Relaxed surfaces of HgBe4Te5 (I-4)

Miller indices refer to the conventional cell with roughly a = 9.1 Å, c = 5.8 Å. A slab's termination, or an adsorbate's site, needn't be the most stable one. Unless it was free, the lattice is the bulk crystal's, which may come from another functional.

A (120) slab (20 Be, 5 Hg and 25 Te atoms), relaxed in r2SCAN:
50
Lattice="5.848 0 0 0 20.5627 0 0 0 22.8862" pbc="T T F"
Te 4.046 0.097 6.915
Te 4.552 12.035 7.146
Te 4.633 16.771 7.208
Te 4.378 4.121 7.329
Te 4.31 8.158 7.308
Hg 3.291 14.421 7.685
Be 3.202 2.122 7.832
Be 3.251 18.605 7.819
Be 3.213 6.128 7.927
Be 3.236 10.192 7.873
Te 1.209 6.192 9.194
Hg 5.631 20.558 9.236
Be 5.765 8.276 9.286
Be 5.715 12.265 9.304
Be 5.772 4.11 9.356
Te 1.38 10.267 9.374
Be 5.739 16.481 9.382
Te 1.524 18.35 9.445
Te 1.498 2.228 9.462
Te 1.161 14.376 9.483
Te 4.133 12.363 11.234
Be 2.787 14.43 11.348
Hg 2.88 6.169 11.443
Te 4.503 8.435 11.407
Be 2.847 10.279 11.367
Te 4.283 16.45 11.443
Be 2.847 2.059 11.519
Te 4.503 3.903 11.479
Be 2.787 18.47 11.538
Te 4.133 20.538 11.653
Te 1.498 10.109 13.424
Te 1.524 14.55 13.441
Te 1.161 18.524 13.403
Te 1.38 2.071 13.512
Be 5.772 8.228 13.531
Be 5.739 16.419 13.504
Be 5.715 0.072 13.582
Be 5.765 4.061 13.6
Hg 5.631 12.342 13.65
Te 1.209 6.146 13.692
Be 3.236 2.145 15.013
Be 3.213 6.209 14.959
Be 3.202 10.216 15.054
Be 3.251 14.296 15.067
Hg 3.291 18.48 15.201
Te 4.31 4.18 15.578
Te 4.378 8.217 15.557
Te 4.552 0.303 15.74
Te 4.633 16.129 15.678
Te 4.046 12.24 15.971

A (312) slab (20 Be, 5 Hg and 25 Te atoms), relaxed in r2SCAN with the first 10 atoms held:
50
Lattice="7.1297 0 0 2.3329 16.8202 0 0 0 22.9727" pbc="T T F"
Te 6.042 4.27 11.254
Be 8.239 13.475 11.45
Be 1.201 3.425 11.486
Be 5.964 6.715 11.525
Te 3.574 7.307 11.474
Hg 3.532 10.101 11.496
Te 8.027 11.035 11.537
Te 5.898 14.306 11.496
Be 5.853 16.791 11.522
Te 1.282 0.974 11.719
Te 1.421 0.905 6.904
Te 5.912 3.763 7.207
Te 3.145 7.639 7.275
Te 8.203 10.917 7.336
Te 5.896 14.313 7.372
Be 0.975 3.047 7.846
Hg 5.566 6.433 7.75
Be 3.152 9.93 7.911
Be 7.949 13.209 7.931
Be 5.634 16.64 7.873
Te 4.84 11 9.194
Hg 0.155 0.097 9.284
Be 4.726 3.357 9.331
Te 2.384 4.213 9.414
Be 2.328 6.732 9.406
Be 7.123 10.132 9.401
Be 4.783 13.45 9.395
Te 2.397 14.103 9.44
Te 4.579 0.915 9.537
Te 7.199 7.687 9.628
Te 2.43 14.375 13.35
Te 2.16 4.318 13.541
Te 7.118 7.59 13.512
Be 0.028 0 13.625
Te 4.772 0.634 13.555
Be 2.333 6.745 13.55
Be 7.096 10.077 13.65
Be 4.723 13.553 13.608
Hg 4.848 3.446 13.691
Te 4.842 11.062 13.811
Be 0.79 3.229 15.148
Be 5.686 6.523 15.097
Be 3.288 9.785 15.063
Be 5.462 16.665 15.09
Hg 7.892 13.215 15.26
Te 3.542 7.474 15.565
Te 1.062 0.899 15.678
Te 8.281 10.538 15.752
Te 5.474 14.409 15.795
Te 6.05 4.375 16.066

A (130) slab (32 Be, 8 Hg and 40 Te atoms), relaxed in r2SCAN with the first 26 atoms held:
80
Lattice="11.6961 0 0 2.924 14.54 0 0 0 25.892" pbc="T T F"
Be 2.913 14.016 11.19
Be 8.761 14.016 11.19
Te 1.462 1.454 11.492
Te 7.31 1.454 11.492
Be 5.837 3.432 11.794
Be 11.685 3.432 11.794
Te 1.275 5.478 12.269
Te 7.123 5.478 12.269
Be 5.86 7.572 12.422
Be 11.708 7.572 12.422
Te 7.497 9.401 12.608
Te 13.345 9.401 12.608
Hg 5.848 11.632 12.946
Hg 11.696 11.632 12.946
Te 7.497 13.864 13.284
Te 13.345 13.864 13.284
Be 2.936 1.152 13.47
Be 8.784 1.152 13.47
Te 4.199 3.246 13.623
Te 10.047 3.246 13.623
Be 2.913 5.292 14.098
Be 8.761 5.292 14.098
Te 4.386 7.27 14.4
Te 10.234 7.27 14.4
Be 2.913 9.248 14.702
Be 8.761 9.248 14.702
Te 7.566 2.165 7.34
Te 1.959 2.357 7.316
Te 1.28 6.231 7.596
Te 7.095 6.244 7.58
Hg 11.762 0.599 7.789
Be 6.405 3.999 8.12
Be 12.193 4.086 8.199
Te 13.239 10.114 8.505
Te 7.36 10.182 8.546
Be 6.217 8.103 8.766
Be 12.056 8.062 8.775
Te 7.329 14.182 9.195
Be 8.594 1.781 9.393
Be 11.963 11.875 9.382
Be 6.23 12.104 9.447
Te 12.844 14.126 9.409
Be 3.047 1.639 9.51
Te 4.592 3.583 9.707
Te 10.414 3.564 9.718
Hg 2.842 5.758 9.93
Hg 8.63 5.771 9.869
Te 4.506 8.003 10.402
Te 10.35 7.974 10.403
Be 8.751 9.838 10.532
Be 2.937 9.879 10.543
Te 10.026 11.928 10.726
Te 4.189 11.983 10.69
Te 4.185 11.285 15.199
Te 10.031 11.332 15.169
Be 2.935 13.391 15.353
Be 8.753 13.419 15.358
Te 1.574 0.736 15.485
Te 7.433 0.736 15.494
Hg 11.558 2.948 16.017
Hg 5.76 2.972 15.97
Te 7.514 5.146 16.183
Te 1.642 5.154 16.176
Be 5.966 7.083 16.382
Be 6.224 11.153 16.442
Be 11.521 6.951 16.497
Te 12.851 9.142 16.484
Be 11.969 11.397 16.515
Te 7.325 9.079 16.697
Be 3.291 0.596 17.101
Be 9.133 0.689 17.141
Te 7.359 13.071 17.344
Te 13.239 13.163 17.389
Be 3.421 4.601 17.688
Be 9.327 4.763 17.775
Hg 2.983 8.099 18.105
Te 4.197 2.448 18.282
Te 10.025 2.528 18.326
Te 4.878 6.339 18.571
Te 10.49 6.595 18.552

A (211) slab (16 Be, 4 Hg and 20 Te atoms), relaxed in r2SCAN with the first 15 atoms held:
40
Lattice="7.1297 0 0 3.5321 10.3097 0 0 0 27.1786" pbc="T T F"
Be 2.401 5.798 11.282
Be 4.72 2.421 12.008
Te 2.481 3.443 12.001
Te 8.296 10.291 12.48
Be 3.508 9.467 12.601
Te 3.296 7.093 13.174
Hg 5.93 6.171 13.321
Te 5.972 3.428 13.858
Be 1.233 2.858 14.027
Te 1.311 0.408 14.25
Be 7.132 9.937 14.646
Be 2.321 6.559 15.372
Te 7.212 7.582 15.365
Te 2.366 4.12 15.844
Be 4.707 3.296 15.965
Te 7.085 5.482 7.063
Te 2.637 2.468 7.318
Be 2.012 4.752 7.79
Te 8.248 9.511 8.436
Be 4.503 1.596 8.489
Be 5.984 5.387 9.116
Te 3.562 6.154 9.124
Be 3.148 8.528 9.161
Hg 1.279 2.088 9.695
Te 5.767 3.009 9.907
Te 4.768 9.661 10.508
Be 7.182 8.998 10.58
Te 7.233 6.577 10.914
Te 4.566 0.925 16.532
Hg 0.167 0.146 16.772
Te 3.562 7.615 17.248
Be 5.991 7.069 17.393
Te 6.165 4.541 17.557
Be 1.315 3.679 18.086
Be 3.173 0.176 18.296
Be 9.012 7.183 18.899
Te 1.301 1.427 18.999
Te 6.959 8.31 19.297
Hg 4.286 4.586 19.418
Te 1.815 5.13 20.142
